Relaxed structures from a DFT study of these cases:
- solid Al2(C8H20N3)H5 (C8H20N3 has SMILES CN(C)CC[N-]CCN(C)C); molecular crystal, 4 formula units per primitive cell
- gaseous Al2(C8H20N3)H5 (C8H20N3 has SMILES CN(C)CC[N-]CCN(C)C); 4 formula units per primitive cell

They can include metastable forms, forms that only their symmetry keeps from distorting, and reference structures, such as a clean host or a free molecule. Many lattices were held, and may come from another functional.

The crystal (Al2(C8H20N3)H5), relaxed in rev-vdW-DF2 with the lattice free:
{"group": "P2_12_12_1", "cell": {"a": 6.164, "b": 12.646, "c": 17.23}, "sites": [["Al", "4a", 0.2204, 0.6115, 0.6797], ["Al", "4a", 0.2242, 0.4324, 0.5353], ["C", "4a", 0.0306, 0.2937, 0.6667], ["C", "4a", 0.0311, 0.9033, 0.4428], ["C", "4a", 0.0345, 0.0497, 0.35], ["C", "4a", 0.0603, 0.4817, 0.8884], ["C", "4a", 0.087, 0.5945, 0.4102], ["C", "4a", 0.1099, 0.3562, 0.9935], ["C", "4a", 0.1121, 0.6292, 0.1901], ["C", "4a", 0.1562, 0.7789, 0.1027], ["H", "4a", 0.0012, 0.049, 0.7996], ["H", "4a", 0.0071, 0.2627, 0.42], ["H", "4a", 0.014, 0.529, 0.3771], ["H", "4a", 0.0163, 0.3038, 0.9544], ["H", "4a", 0.0175, 0.6898, 0.2216], ["H", "4a", 0.0189, 0.4169, 0.8478], ["H", "4a", 0.0298, 0.1213, 0.0458], ["H", "4a", 0.0351, 0.9468, 0.966], ["H", "4a", 0.0467, 0.8666, 0.8123], ["H", "4a", 0.0533, 0.2383, 0.7159], ["H", "4a", 0.0728, 0.7558, 0.8773], ["H", "4a", 0.0889, 0.011, 0.5842], ["H", "4a", 0.103, 0.8395, 0.407], ["H", "4a", 0.1163, 0.3783, 0.2534], ["H", "4a", 0.122, 0.6604, 0.3699], ["H", "4a", 0.134, 0.0068, 0.3069], ["H", "4a", 0.1353, 0.5472, 0.8562], ["H", "4a", 0.1441, 0.837, 0.1505], ["H", "4a", 0.1455, 0.6494, 0.9807], ["H", "4a", 0.1481, 0.0895, 0.3903], ["H", "4a", 0.1688, 0.9484, 0.4674], ["H", "4a", 0.1757, 0.7248, 0.6384], ["H", "4a", 0.2156, 0.5879, 0.2326], ["H", "4a", 0.24, 0.3094, 0.0207], ["H", "4a", 0.2452, 0.1888, 0.5551], ["N", "4a", 0.1052, 0.4753, 0.105], ["N", "4a", 0.2129, 0.443, 0.9485], ["N", "4a", 0.2429, 0.3201, 0.6315]]}

A free molecule (2 Al, 8 C, 25 H and 3 N atoms), relaxed in rev-vdW-DF2:
38
pbc="F F F"
H -0.927 -2.72 3.078
H 0.745 -2.082 2.917
H -0.041 -2.859 1.515
H -1.59 -0.529 3.869
H -1.347 0.921 2.827
H 0.053 0.16 3.608
H 3.258 0.962 -2.483
H 3.546 0.376 -0.808
H 2.532 -0.587 -1.918
H 2.491 3.046 -1.52
H 2.655 2.439 0.167
H 1.089 3.058 -0.389
H -2.872 -0.994 1.911
H -2.019 -2.073 0.769
H 0.679 2.148 -2.794
H 0.729 0.363 -2.885
H -3.001 -0.221 -0.507
H -2.217 0.988 0.546
H -1.045 2.021 -0.998
H -1.577 1.044 -2.394
H 0.523 -1.733 -2.665
H -2.206 -1.522 -2.692
H -0.913 -2.994 -0.778
H 0.574 1.449 1.395
H 1.786 -1.031 0.663
C -0.21 -2.226 2.395
C -0.919 -0.041 3.137
C 2.81 0.432 -1.621
C 1.983 2.504 -0.7
C -2.014 -1.071 1.219
C 0.572 1.215 -2.211
C -2.106 -0.028 0.114
C -0.816 1.113 -1.593
N -0.728 -0.911 1.958
N 1.607 1.145 -1.139
N -0.868 -0.075 -0.705
Al -0.858 -1.77 -1.83
Al 0.642 0.084 0.54
